Relaxed point defects in Li2BeSi2Te2Se4 (Fdd2)

Each is one defect in a periodic cell, named by the atoms that it adds and removes. Nearby atoms may have rearranged, and its site needn't be the most stable one. Unless it was free, the lattice is the bulk crystal's, which may come from another functional.

Se in place of one Be atom (Be5Li12Se25Si12Te12, charge +2), loosely relaxed in r2SCAN:
66
Lattice="0 0 -10.0993 0 12.6199 -5.0496 12.6853 0 -5.0496" pbc="T T T"
Li 10.743 10.574 -17.535
Se 10.818 8.161 -16.668
Se 6.483 12.427 -16.524
Be 8.403 12.611 -15.424
Li 12.355 4.433 -15.23
Li 8.703 8.266 -15.201
Te 4.252 10.563 -14.271
Te 12.639 10.588 -14.301
Se 8.613 10.68 -14.227
Se 8.294 6.08 -13.972
Se 4.4 6.532 -13.977
Se 12.405 2.152 -13.924
Se 0.286 10.491 -13.935
Si 10.495 10.548 -12.965
Be 6.346 6.31 -12.891
Si 10.42 2.05 -12.745
Si 2.267 10.586 -12.741
Li 6.08 2.059 -12.604
Li 6.612 10.568 -12.604
Te 2.105 4.266 -11.721
Te 10.533 4.34 -11.687
Te 2.148 8.299 -11.686
Te 10.578 8.377 -11.719
Se 6.093 4.436 -11.625
Se 6.593 8.184 -11.625
Se 10.427 12.428 -11.633
Se 10.374 0.251 -11.411
Se 2.315 12.388 -11.414
Si 4.226 4.341 -10.322
Si 12.681 4.337 -10.317
Si 0 8.275 -10.313
Si 8.458 8.272 -10.319
Li 8.087 4.279 -10.041
Li 4.605 8.337 -10.031
Te 4.214 2.068 -9.204
Te 8.472 10.536 -9.183
Se 8.185 1.863 -9.117
Se 4.486 10.754 -9.114
Se 4.041 6.109 -8.943
Se 12.533 6.067 -8.891
Se 0.16 6.537 -8.901
Se 8.649 6.501 -8.947
Si 6.326 1.969 -7.8
Be 2.116 6.315 -7.841
Be 10.572 6.294 -7.842
Si 6.351 10.652 -7.798
Li 10.298 2.153 -7.738
Li 2.386 10.48 -7.705
Li 1.951 2.047 -7.454
Te 6.325 4.261 -6.722
Te 6.341 8.358 -6.728
Se 1.87 4.449 -6.567
Se 10.303 4.419 -6.591
Se 2.372 8.193 -6.586
Se 6.203 0.202 -6.412
Se 12.658 0.009 -5.37
Be 4.278 0.005 -5.313
Si 8.418 4.339 -5.29
Si 4.257 8.275 -5.287
Li 3.972 4.336 -5.079
Li 0.321 8.184 -5.117
Te 0.041 2.017 -4.218
Te 8.432 2.051 -4.182
Se 4.058 1.921 -4.094
Si 2.166 2.086 -2.854
Se 2.207 0.221 -1.489

Se in place of one Be atom (Be5Li12Se25Si12Te12, charge +1, atomic moments summing to 0.6 μB), relaxed in r2SCAN:
66
Lattice="0 0 -10.0993 0 12.6199 -5.0496 12.6853 0 -5.0496" pbc="T T T"
Li 10.78 10.608 -17.406
Se 10.825 8.144 -16.643
Se 6.441 12.452 -16.527
Li 12.371 4.315 -15.163
Li 8.69 8.257 -15.224
Te 8.446 2.066 -14.257
Te 12.603 10.569 -14.338
Se 8.572 10.673 -14.283
Te 4.205 10.56 -14.246
Se 8.288 6.093 -13.974
Se 4.398 6.54 -13.986
Se 12.405 2.066 -13.941
Se 0.225 10.423 -13.808
Si 10.443 10.586 -13.006
Be 6.342 6.315 -12.885
Si 10.485 2.085 -12.755
Si 2.213 10.53 -12.694
Li 6.088 2.083 -12.648
Li 6.581 10.564 -12.641
Te 2.114 4.265 -11.736
Te 10.566 8.424 -11.727
Se 10.459 12.472 -11.701
Te 10.492 4.344 -11.611
Se 6.083 4.441 -11.606
Se 6.596 8.195 -11.607
Te 2.211 8.284 -11.552
Se 10.337 0.297 -11.388
Se 2.338 12.366 -11.403
Be 8.367 0.018 -10.39
Si 4.209 4.325 -10.305
Si 12.67 4.376 -10.305
Si 0.008 8.23 -10.288
Si 8.469 8.305 -10.305
Li 8.047 4.302 -9.982
Li 4.646 8.312 -9.951
Te 4.172 2.059 -9.166
Te 8.517 10.568 -9.154
Se 8.159 1.874 -9.119
Se 4.527 10.757 -9.146
Se 4.044 6.078 -8.902
Se 12.545 6.11 -8.877
Se 0.14 6.49 -8.876
Se 8.654 6.533 -8.93
Si 6.307 1.974 -7.797
Li 10.32 2.191 -7.801
Be 2.099 6.313 -7.83
Be 10.586 6.306 -7.828
Li 2.384 10.517 -7.778
Si 6.367 10.678 -7.807
Li 1.819 2.018 -7.42
Te 6.358 4.275 -6.729
Te 6.316 8.386 -6.725
Se 10.326 4.427 -6.583
Se 1.852 4.462 -6.564
Se 2.355 8.217 -6.603
Se 6.225 0.198 -6.421
Se 0.038 12.23 -5.673
Be 4.3 0.016 -5.331
Si 8.44 4.337 -5.283
Si 4.233 8.292 -5.289
Li 3.984 4.373 -5.136
Li 0.325 8.253 -5.078
Te 0.077 2.044 -4.241
Se 4.095 1.976 -4.175
Si 2.221 2.092 -2.896
Se 2.314 0.234 -1.59

Se in place of one Si atom (Be6Li12Se25Si11Te12, charge +2), loosely relaxed in r2SCAN:
66
Lattice="0 0 -10.0993 0 12.6199 -5.0496 12.6853 0 -5.0496" pbc="T T T"
Li 10.907 10.596 -17.695
Se 10.866 8.207 -16.693
Se 6.516 12.432 -16.555
Be 8.445 12.558 -15.472
Li 12.283 4.282 -15.261
Si 8.385 4.529 -15.19
Li 8.79 8.378 -15.174
Te 8.398 2.149 -14.286
Se 4.848 6.355 -14.341
Te 4.322 10.449 -14.252
Se 0.301 10.695 -14.186
Se 12.399 1.909 -14.15
Se 8.728 10.741 -14.141
Se 8.514 6.24 -13.749
Si 10.512 1.991 -12.861
Si 2.164 10.59 -12.872
Si 10.636 10.643 -12.862
Li 6.052 2.021 -12.692
Be 6.575 6.315 -12.728
Li 6.7 10.548 -12.597
Te 2.081 4.343 -11.898
Te 10.535 4.238 -11.698
Te 2.211 8.332 -11.727
Te 10.614 8.393 -11.708
Se 6.104 4.374 -11.644
Se 2.284 12.407 -11.551
Se 10.386 0.218 -11.471
Se 6.543 8.193 -11.549
Se 10.846 12.428 -11.496
Si 4.155 4.221 -10.439
Si 12.63 4.277 -10.299
Si 0.062 8.227 -10.34
Si 8.486 8.307 -10.331
Li 8.176 4.297 -10.119
Li 4.573 8.241 -9.884
Te 4.095 1.779 -9.544
Te 8.502 10.626 -9.299
Se 8.25 1.845 -9.174
Te 12.59 1.988 -9.177
Te 0.072 10.518 -9.211
Se 4.505 10.772 -9.181
Se 0.17 6.441 -8.966
Se 8.623 6.532 -8.956
Se 4.059 5.876 -8.919
Se 12.477 6.06 -8.923
Be 2.1 6.192 -7.879
Si 6.396 10.722 -7.895
Se 6.29 2.082 -7.824
Be 10.539 6.339 -7.835
Li 1.815 2.036 -7.625
Li 2.469 10.618 -7.531
Li 10.198 2.051 -7.44
Te 6.429 8.401 -6.883
Se 10.111 4.488 -6.592
Se 2.408 8.121 -6.648
Se 1.844 4.377 -6.526
Se 6.161 0.185 -6.39
Te 6.003 4.762 -6.072
Si 4.339 8.318 -5.485
Be 4.162 0.015 -5.372
Li 0.331 8.283 -5.052
Li 3.387 4.268 -4.545
Se 3.933 1.851 -4.057
Si 2.049 2.01 -2.79
Se 2.034 0.369 -1.195
Be 0.016 0.007 -0.173

Se in place of one Si atom (Be6Li12Se25Si11Te12, charge +1, atomic moments summing to 0.6 μB), loosely relaxed in r2SCAN:
66
Lattice="0 0 -10.0993 0 12.6199 -5.0496 12.6853 0 -5.0496" pbc="T T T"
Li 10.892 10.566 -17.711
Se 10.856 8.188 -16.695
Se 6.547 12.438 -16.535
Be 8.499 12.593 -15.472
Li 12.312 4.279 -15.246
Li 8.771 8.36 -15.177
Te 8.432 2.12 -14.265
Te 4.282 10.501 -14.268
Se 12.432 1.895 -14.18
Se 4.708 6.426 -14.248
Se 0.281 10.699 -14.172
Se 8.724 10.744 -14.159
Se 8.451 6.197 -13.821
Si 10.556 1.971 -12.878
Si 2.152 10.617 -12.863
Si 10.619 10.64 -12.871
Be 6.491 6.347 -12.812
Li 6.053 2.034 -12.669
Li 6.673 10.575 -12.624
Te 2.091 4.289 -11.855
Te 10.563 4.231 -11.736
Se 6.091 4.42 -11.662
Te 2.203 8.346 -11.731
Te 10.593 8.39 -11.718
Se 6.549 8.215 -11.585
Se 10.432 0.188 -11.507
Se 2.284 12.421 -11.522
Se 10.799 12.41 -11.485
Si 4.182 4.31 -10.401
Be 4.171 12.615 -10.375
Si 12.642 4.289 -10.31
Si 0.055 8.237 -10.342
Si 8.469 8.296 -10.335
Li 8.18 4.301 -10.159
Li 4.568 8.293 -9.941
Te 4.115 1.958 -9.439
Te 8.493 10.599 -9.269
Se 8.38 1.89 -9.227
Te 12.616 2.009 -9.187
Te 0.054 10.517 -9.212
Se 4.475 10.751 -9.118
Se 0.177 6.456 -8.965
Se 8.611 6.521 -8.954
Se 4.053 5.996 -8.922
Se 12.48 6.07 -8.933
Be 2.104 6.236 -7.856
Si 6.386 10.708 -7.858
Se 6.35 2.043 -7.786
Be 10.538 6.316 -7.844
Li 1.83 2.046 -7.624
Li 10.248 2.045 -7.48
Li 2.428 10.603 -7.52
Te 6.39 8.416 -6.807
Se 10.171 4.463 -6.592
Se 2.378 8.149 -6.616
Se 1.862 4.393 -6.525
Se 6.168 0.127 -6.299
Te 6.065 4.549 -6.217
Si 4.296 8.301 -5.403
Be 0.008 12.606 -5.274
Si 8.382 4.463 -5.154
Li 0.317 8.297 -5.047
Li 3.442 4.273 -4.559
Se 3.931 1.842 -4.03
Si 2.052 1.954 -2.755
Se 1.983 0.255 -1.262

Te in place of one Li atom (Be6Li11Se24Si12Te13, charge +1), loosely relaxed in r2SCAN:
66
Lattice="0 0 -10.0993 0 12.6199 -5.0496 12.6853 0 -5.0496" pbc="T T T"
Li 10.828 10.573 -17.695
Se 10.797 8.212 -16.667
Se 6.585 12.413 -16.516
Be 8.52 12.614 -15.403
Li 12.418 4.408 -15.283
Li 8.723 8.351 -15.157
Se 12.17 1.915 -14.359
Te 4.26 10.533 -14.291
Se 8.7 10.731 -14.155
Se 0.247 10.72 -14.148
Se 8.296 6.132 -13.975
Se 4.418 6.513 -14.026
Be 6.355 6.353 -12.9
Si 2.161 10.538 -12.908
Si 10.574 10.598 -12.867
Si 10.383 1.987 -12.82
Li 6.652 10.589 -12.609
Li 5.939 2.054 -12.481
Te 2.166 4.239 -11.699
Te 10.555 4.27 -11.734
Te 2.146 8.307 -11.735
Te 10.571 8.338 -11.749
Se 6.151 4.497 -11.645
Se 6.579 8.216 -11.625
Se 10.462 0.207 -11.472
Se 10.773 12.365 -11.468
Se 2.294 12.21 -11.362
Si 0.009 8.288 -10.352
Si 4.298 4.337 -10.326
Si 8.465 8.273 -10.335
Si 12.578 4.328 -10.19
Li 8.177 4.257 -10.082
Li 4.555 8.345 -10.049
Te 4.466 2.014 -9.381
Te 0.002 10.541 -9.205
Te 8.483 10.552 -9.231
Se 8.372 1.866 -9.076
Se 4.506 10.766 -9.101
Te 12.609 2.078 -9.007
Se 0.173 6.522 -8.956
Se 8.626 6.506 -8.951
Se 4.076 6.088 -8.907
Se 12.484 6.132 -8.87
Si 6.446 1.975 -7.858
Be 2.126 6.403 -7.931
Be 10.533 6.336 -7.81
Si 6.397 10.655 -7.808
Li 2.424 10.593 -7.601
Te 1.334 2.042 -7.455
Li 10.248 2.037 -7.411
Te 6.349 4.251 -6.738
Te 6.37 8.365 -6.725
Se 10.289 4.447 -6.555
Se 2.348 8.204 -6.586
Se 6.197 0.213 -6.457
Se 1.818 4.563 -6.458
Be 0.054 12.483 -5.423
Be 4.306 0.026 -5.313
Si 8.408 4.372 -5.264
Si 4.264 8.267 -5.324
Li 4.055 4.254 -5.055
Li 0.256 8.323 -5.077
Te 8.323 2.08 -4.159
Se 3.958 1.887 -4.064
Si 2.112 1.972 -2.705
Se 2.01 0.189 -1.321

Te in place of one Li atom (Be6Li11Se24Si12Te13, charge +3), loosely relaxed in r2SCAN:
66
Lattice="0 0 -10.0993 0 12.6199 -5.0496 12.6853 0 -5.0496" pbc="T T T"
Li 10.809 10.592 -17.684
Se 10.744 8.242 -16.63
Se 6.498 12.468 -16.541
Si 12.655 8.329 -15.397
Li 12.392 4.36 -15.139
Li 8.759 8.367 -14.981
Te 4.262 10.555 -14.343
Te 12.684 10.572 -14.214
Se 0.223 10.686 -14.2
Se 8.672 10.813 -14.083
Se 12.55 1.865 -13.978
Se 4.375 6.578 -13.952
Se 8.264 6.057 -13.912
Si 2.145 10.415 -13.02
Li 6.082 1.953 -12.912
Be 6.302 6.274 -12.871
Si 10.575 10.697 -12.824
Si 10.535 2.012 -12.701
Li 6.607 10.528 -12.585
Te 2.024 4.243 -11.81
Te 10.544 8.408 -11.756
Se 5.986 4.286 -11.678
Te 10.512 4.346 -11.746
Te 2.1 8.269 -11.733
Se 6.566 8.138 -11.611
Se 10.847 12.505 -11.464
Se 10.375 0.218 -11.383
Se 2.333 12.006 -11.368
Si 4.114 4.329 -10.376
Be 8.394 0.026 -10.32
Si 12.561 4.495 -10.277
Si 8.448 8.271 -10.322
Be 4.312 12.472 -10.331
Li 8.027 4.327 -10.1
Li 4.534 8.322 -10.088
Te 12.626 2.089 -9.354
Te 4.147 1.987 -9.158
Te 8.463 10.562 -9.236
Se 8.078 1.932 -9.107
Se 0.17 6.555 -8.961
Se 4.483 10.686 -9.037
Se 4.082 6.053 -8.945
Se 8.623 6.5 -8.947
Se 12.485 6.188 -8.846
Be 2.134 6.469 -7.985
Be 10.516 6.374 -7.795
Si 6.396 10.646 -7.776
Si 6.315 1.981 -7.676
Li 2.399 10.589 -7.562
Li 10.019 2.042 -7.46
Te 1.848 1.979 -6.988
Te 6.434 8.366 -6.676
Te 6.333 4.255 -6.596
Se 10.343 4.457 -6.572
Se 2.402 8.224 -6.61
Se 1.845 4.737 -6.438
Se 6.214 0.178 -6.341
Be 0.121 12.518 -5.369
Si 4.306 8.273 -5.335
Si 8.489 4.344 -5.242
Li 0.258 8.322 -5.172
Li 4.001 4.386 -4.942
Se 3.811 1.867 -4.299
Te 8.617 2 -4.247
Si 2.042 1.965 -2.818
Se 2.041 0.243 -1.385

Te in place of one Li atom (Be6Li11Se24Si12Te13, charge -1), loosely relaxed in r2SCAN:
66
Lattice="0 0 -10.0993 0 12.6199 -5.0496 12.6853 0 -5.0496" pbc="T T T"
Li 10.828 10.582 -17.754
Se 6.807 12.346 -16.668
Se 10.695 8.254 -16.633
Si 12.61 8.322 -15.376
Be 8.671 12.531 -15.394
Li 12.388 4.283 -15.18
Li 8.69 8.251 -14.999
Te 8.323 2.024 -14.164
Te 4.266 10.419 -14.184
Se 12.383 1.959 -14.127
Se 8.732 10.682 -14.11
Se 0.264 10.834 -14.129
Se 8.08 5.978 -13.982
Se 4.292 6.324 -14.024
Si 10.524 1.97 -12.864
Be 6.172 6.197 -12.816
Si 10.589 10.626 -12.775
Si 2.129 10.739 -12.805
Li 6.656 10.543 -12.59
Li 5.914 2.119 -12.379
Te 2.003 4.402 -11.862
Te 2.021 8.424 -11.774
Te 10.417 4.222 -11.673
Se 6.548 8.146 -11.673
Te 10.568 8.318 -11.704
Se 10.535 0.163 -11.501
Se 2.338 12.518 -11.482
Se 10.717 12.397 -11.381
Se 5.883 4.48 -11.33
Si 12.524 4.434 -10.272
Si 8.417 8.181 -10.345
Li 4.425 8.502 -10.242
Si 3.888 4.6 -10.136
Li 8.052 4.142 -9.942
Te 4.828 1.171 -9.735
Te 8.427 10.43 -9.226
Te 0.008 10.571 -9.145
Se 8.489 1.73 -9.03
Se 0.068 6.55 -8.962
Se 4.441 10.751 -9.02
Se 12.315 6.172 -8.851
Se 8.516 6.445 -8.924
Se 3.852 6.479 -8.899
Te 3.181 2.862 -8.423
Si 6.501 1.656 -7.898
Be 10.413 6.333 -7.763
Be 1.948 6.554 -7.758
Si 6.353 10.509 -7.783
Li 10.465 2.051 -7.468
Li 2.411 10.668 -7.473
Te 6.285 4.022 -6.859
Te 6.293 8.281 -6.589
Se 10.251 4.452 -6.509
Se 1.713 4.744 -6.43
Se 2.245 8.345 -6.443
Se 6.272 0.081 -6.283
Be 4.256 -0.001 -5.303
Li 3.913 4.135 -5.264
Si 8.321 4.232 -5.302
Be 12.656 0.097 -5.248
Si 4.157 8.169 -5.193
Li 0.223 8.398 -4.885
Te 0.005 2.117 -4.179
Se 4.014 1.895 -4.001
Si 2.103 2.069 -2.74
Se 1.895 0.294 -1.353

Te in place of one Li atom (Be6Li11Se24Si12Te13, charge -3), loosely relaxed in r2SCAN:
66
Lattice="0 0 -10.0993 0 12.6199 -5.0496 12.6853 0 -5.0496" pbc="T T T"
Li 10.847 10.601 -17.704
Se 10.739 8.247 -16.687
Se 6.644 12.381 -16.618
Si 12.66 8.29 -15.433
Be 8.538 12.581 -15.428
Li 12.499 4.256 -15.266
Li 8.679 8.354 -15.186
Te 4.263 10.52 -14.256
Se 12.339 1.92 -14.202
Te 8.325 2.08 -14.235
Se 8.27 6.099 -14.17
Se 8.718 10.697 -14.158
Se 4.426 6.335 -14.082
Se 0.241 10.811 -14.097
Be 6.384 6.209 -12.967
Si 10.498 1.977 -12.917
Si 10.595 10.599 -12.845
Si 2.15 10.652 -12.813
Li 6.629 10.597 -12.638
Li 5.951 2.196 -12.41
Te 2.051 8.29 -11.875
Te 10.465 4.223 -11.7
Se 6.631 8.192 -11.747
Te 10.601 8.328 -11.699
Te 2.249 4.233 -11.582
Se 6.135 4.549 -11.629
Se 10.433 0.195 -11.517
Se 10.715 12.376 -11.459
Se 2.285 12.311 -11.354
Si 8.44 8.22 -10.36
Li 4.49 8.4 -10.315
Be 4.244 12.567 -10.328
Si 12.542 4.402 -10.239
Li 8.046 4.178 -10.11
Si 4.285 4.316 -9.742
Te 4.478 1.282 -9.471
Te 8.467 10.459 -9.197
Te 0.013 10.576 -9.234
Se 8.321 1.763 -9.06
Se 4.48 10.682 -9.077
Se 0.084 6.546 -8.988
Se 8.535 6.457 -8.966
Se 3.851 6.509 -8.933
Se 12.342 6.136 -8.812
Si 6.331 1.705 -7.878
Be 10.422 6.317 -7.796
Be 2.014 6.638 -7.836
Si 6.362 10.549 -7.786
Te 2.851 2.879 -7.749
Li 10.403 2.017 -7.592
Li 2.423 10.646 -7.586
Te 6.267 4.104 -6.869
Se 10.295 4.411 -6.602
Te 6.288 8.324 -6.618
Se 2.23 8.402 -6.45
Se 6.244 0.1 -6.27
Se 1.765 4.958 -6.269
Si 8.358 4.285 -5.397
Be 12.639 0.042 -5.288
Li 3.973 4.021 -5.266
Si 4.157 8.202 -5.199
Li 0.254 8.374 -4.852
Te 0.058 2.083 -4.186
Se 4.018 1.805 -3.954
Si 2.136 2.064 -2.664
Se 1.85 0.195 -1.4

Te in place of one Li atom (Be6Li11Se24Si12Te13, charge +2, atomic moments summing to 0.6 μB), loosely relaxed in r2SCAN:
66
Lattice="0 0 -10.0993 0 12.6199 -5.0496 12.6853 0 -5.0496" pbc="T T T"
Li 10.819 10.58 -17.69
Se 10.787 8.218 -16.662
Se 6.555 12.443 -16.523
Si 12.684 8.307 -15.402
Be 8.474 12.617 -15.387
Li 12.402 4.406 -15.24
Li 8.737 8.347 -15.11
Te 4.273 10.541 -14.313
Se 12.308 1.89 -14.238
Se 0.239 10.708 -14.164
Se 8.694 10.752 -14.134
Se 8.294 6.093 -13.958
Se 4.409 6.524 -13.997
Si 2.163 10.488 -12.957
Be 6.344 6.316 -12.894
Si 10.579 10.63 -12.855
Si 10.434 2.001 -12.769
Li 6.034 2.02 -12.682
Li 6.644 10.559 -12.603
Te 2.116 4.243 -11.74
Te 10.55 4.306 -11.737
Se 6.099 4.408 -11.652
Te 2.136 8.303 -11.727
Te 10.565 8.37 -11.739
Se 6.581 8.178 -11.621
Se 10.784 12.412 -11.467
Se 10.434 0.215 -11.432
Se 2.311 12.145 -11.382
Si 4.229 4.344 -10.353
Si 8.461 8.275 -10.325
Be 4.301 12.601 -10.336
Si 12.586 4.382 -10.219
Li 8.137 4.29 -10.081
Li 4.564 8.34 -10.058
Te 4.345 1.997 -9.313
Te 0.007 10.556 -9.194
Te 8.469 10.562 -9.229
Se 8.252 1.889 -9.097
Te 12.626 2.079 -9.136
Se 4.485 10.741 -9.077
Se 0.171 6.54 -8.958
Se 4.082 6.074 -8.919
Se 12.497 6.153 -8.869
Se 8.629 6.506 -8.946
Be 2.128 6.436 -7.954
Si 6.394 1.98 -7.785
Be 10.537 6.344 -7.813
Si 6.384 10.659 -7.797
Li 2.414 10.586 -7.576
Li 10.204 2.029 -7.486
Te 1.55 2.023 -7.375
Te 6.343 4.259 -6.693
Te 6.381 8.372 -6.713
Se 10.313 4.44 -6.575
Se 2.369 8.209 -6.589
Se 1.844 4.639 -6.454
Se 6.188 0.197 -6.424
Be 0.068 12.484 -5.419
Si 8.443 4.355 -5.268
Si 4.278 8.262 -5.321
Li 0.259 8.329 -5.102
Li 4.042 4.288 -5.008
Te 8.447 2.037 -4.214
Se 3.934 1.883 -4.115
Si 2.096 1.97 -2.75
Se 2.01 0.208 -1.346

Te in place of one Li atom (Be6Li11Se24Si12Te13, charge -2, atomic moments summing to 0.5 μB), relaxed in r2SCAN:
66
Lattice="0 0 -10.0993 0 12.6199 -5.0496 12.6853 0 -5.0496" pbc="T T T"
Li 10.847 10.586 -17.727
Se 10.726 8.244 -16.662
Se 6.703 12.363 -16.642
Si 12.645 8.298 -15.409
Be 8.586 12.564 -15.417
Li 12.44 4.26 -15.209
Li 8.688 8.311 -15.103
Se 12.358 1.924 -14.159
Te 8.323 2.058 -14.204
Te 4.276 10.467 -14.225
Se 8.196 6.054 -14.079
Se 4.375 6.353 -14.051
Se 8.728 10.695 -14.139
Se 0.257 10.801 -14.12
Si 10.505 1.969 -12.894
Be 6.3 6.216 -12.883
Si 10.599 10.614 -12.822
Si 2.146 10.67 -12.815
Li 6.65 10.581 -12.617
Li 5.934 2.167 -12.395
Te 2.043 8.333 -11.827
Te 10.446 4.228 -11.704
Te 2.104 4.304 -11.73
Se 6.605 8.182 -11.712
Te 10.593 8.327 -11.713
Se 10.465 0.176 -11.514
Se 6.03 4.533 -11.489
Se 2.306 12.385 -11.42
Se 10.725 12.385 -11.43
Si 8.443 8.205 -10.356
Be 4.253 12.588 -10.356
Si 12.531 4.416 -10.262
Li 4.47 8.429 -10.282
Li 8.06 4.169 -10.052
Si 4.057 4.4 -9.956
Te 4.641 1.274 -9.598
Te 8.461 10.452 -9.224
Te 0.018 10.57 -9.203
Se 8.402 1.759 -9.051
Se 4.473 10.707 -9.073
Se 0.094 6.545 -8.974
Se 8.54 6.454 -8.951
Se 3.884 6.454 -8.929
Se 12.337 6.153 -8.841
Te 2.99 2.853 -8.014
Si 6.411 1.706 -7.898
Be 10.43 6.324 -7.783
Be 2.012 6.59 -7.818
Si 6.368 10.537 -7.802
Li 2.428 10.662 -7.554
Li 10.432 2.034 -7.535
Te 6.281 4.071 -6.838
Se 10.288 4.433 -6.554
Te 6.312 8.307 -6.623
Se 2.268 8.376 -6.471
Se 6.258 0.105 -6.292
Se 1.748 4.869 -6.34
Be 12.653 0.054 -5.27
Si 8.356 4.27 -5.347
Li 3.948 4.095 -5.248
Si 4.182 8.195 -5.215
Li 0.254 8.374 -4.902
Te 0.028 2.093 -4.2
Se 4.012 1.847 -3.992
Si 2.114 2.054 -2.717
Se 1.877 0.238 -1.379

Te in place of one Be atom (Be5Li12Se24Si12Te13, charge +2), loosely relaxed in r2SCAN:
66
Lattice="0 0 -10.0993 0 12.6199 -5.0496 12.6853 0 -5.0496" pbc="T T T"
Li 10.703 10.559 -17.478
Se 10.83 8.151 -16.654
Se 6.444 12.445 -16.536
Be 8.361 12.599 -15.441
Li 8.684 8.22 -15.253
Si 12.669 8.279 -15.313
Li 12.4 4.414 -15.231
Te 8.413 2.061 -14.259
Se 8.558 10.624 -14.329
Te 4.241 10.551 -14.248
Te 12.581 10.603 -14.246
Se 12.402 2.071 -13.953
Se 8.304 6.08 -13.954
Se 4.393 6.538 -13.961
Se 0.26 10.493 -13.877
Si 10.374 10.592 -12.976
Be 6.346 6.316 -12.88
Si 10.405 2.016 -12.739
Si 2.267 10.587 -12.707
Li 6.059 2.078 -12.623
Li 6.618 10.556 -12.639
Te 2.139 4.244 -11.729
Te 10.577 4.304 -11.699
Te 10.551 8.426 -11.71
Se 10.142 12.452 -11.662
Se 6.097 4.443 -11.615
Se 6.59 8.189 -11.609
Te 2.138 8.321 -11.626
Se 10.362 0.24 -11.387
Se 2.326 12.393 -11.395
Te 12.646 12.579 -10.547
Si 4.237 4.35 -10.304
Si 8.45 8.27 -10.296
Li 8.098 4.297 -10.058
Li 4.622 8.332 -10.003
Se 8.172 1.875 -9.166
Te 4.227 2.09 -9.162
Se 4.499 10.762 -9.15
Te 8.462 10.519 -9.132
Se 4.033 6.112 -8.923
Se 12.542 6.071 -8.892
Se 0.148 6.524 -8.874
Se 8.659 6.496 -8.93
Si 6.352 1.981 -7.799
Li 10.282 2.153 -7.792
Be 2.105 6.319 -7.823
Be 10.588 6.279 -7.827
Si 6.326 10.654 -7.79
Li 2.418 10.504 -7.729
Li 1.969 2.038 -7.444
Te 6.368 4.278 -6.728
Te 6.301 8.36 -6.723
Se 1.875 4.437 -6.568
Se 10.333 4.4 -6.576
Se 2.344 8.208 -6.579
Se 6.233 0.193 -6.441
Be 4.313 0.027 -5.333
Si 8.443 4.346 -5.281
Si 4.229 8.272 -5.28
Si 0.022 4.323 -5.245
Li 4.003 4.384 -5.135
Li 0.292 8.205 -5.112
Te 0.097 2.004 -4.179
Se 4.115 1.987 -4.201
Si 2.281 2.062 -2.874
Se 2.48 0.242 -1.507

Te in place of one Be atom (Be5Li12Se24Si12Te13, charge +1, atomic moments summing to 0.6 μB), loosely relaxed in r2SCAN:
66
Lattice="0 0 -10.0993 0 12.6199 -5.0496 12.6853 0 -5.0496" pbc="T T T"
Li 10.708 10.599 -17.36
Se 10.824 8.136 -16.638
Se 6.424 12.471 -16.534
Li 8.662 8.231 -15.262
Si 12.679 8.224 -15.319
Li 12.4 4.294 -15.161
Se 8.53 10.642 -14.359
Te 12.562 10.577 -14.345
Te 8.454 2.082 -14.239
Te 4.189 10.562 -14.238
Se 12.413 2.02 -13.965
Se 8.292 6.101 -13.96
Se 4.387 6.546 -13.983
Se 0.204 10.371 -13.738
Si 10.365 10.6 -13.036
Be 6.34 6.322 -12.879
Si 10.503 2.082 -12.759
Li 6.081 2.102 -12.668
Si 2.226 10.525 -12.66
Li 6.587 10.564 -12.663
Te 2.142 4.246 -11.734
Te 10.538 8.44 -11.741
Se 10.292 12.456 -11.711
Te 10.512 4.321 -11.591
Se 6.089 4.451 -11.593
Se 6.586 8.203 -11.6
Te 2.204 8.288 -11.517
Se 10.339 0.301 -11.383
Se 2.34 12.373 -11.398
Be 8.356 0.024 -10.403
Si 4.218 4.334 -10.286
Si 12.676 4.369 -10.284
Si 8.458 8.306 -10.293
Li 8.067 4.312 -9.987
Li 4.645 8.311 -9.94
Se 4.534 10.766 -9.175
Se 8.163 1.886 -9.139
Te 4.183 2.08 -9.127
Te 8.507 10.561 -9.125
Se 4.04 6.086 -8.882
Se 12.549 6.108 -8.861
Se 0.128 6.482 -8.864
Se 8.649 6.541 -8.914
Si 6.332 1.984 -7.794
Li 10.315 2.172 -7.79
Be 2.088 6.32 -7.821
Be 10.586 6.294 -7.821
Li 2.384 10.543 -7.82
Si 6.346 10.689 -7.804
Li 1.808 2.037 -7.419
Te 6.391 4.281 -6.727
Te 6.286 8.389 -6.736
Se 10.342 4.423 -6.568
Se 1.847 4.466 -6.554
Se 2.336 8.236 -6.605
Se 6.244 0.194 -6.437
Te 0.089 12.135 -5.705
Be 4.321 0.036 -5.346
Si 8.457 4.344 -5.267
Si 4.213 8.297 -5.286
Li 4.001 4.406 -5.18
Li 0.294 8.223 -5.101
Te 0.105 2.033 -4.211
Se 4.134 2.023 -4.249
Si 2.295 2.083 -2.915
Se 2.54 0.254 -1.609
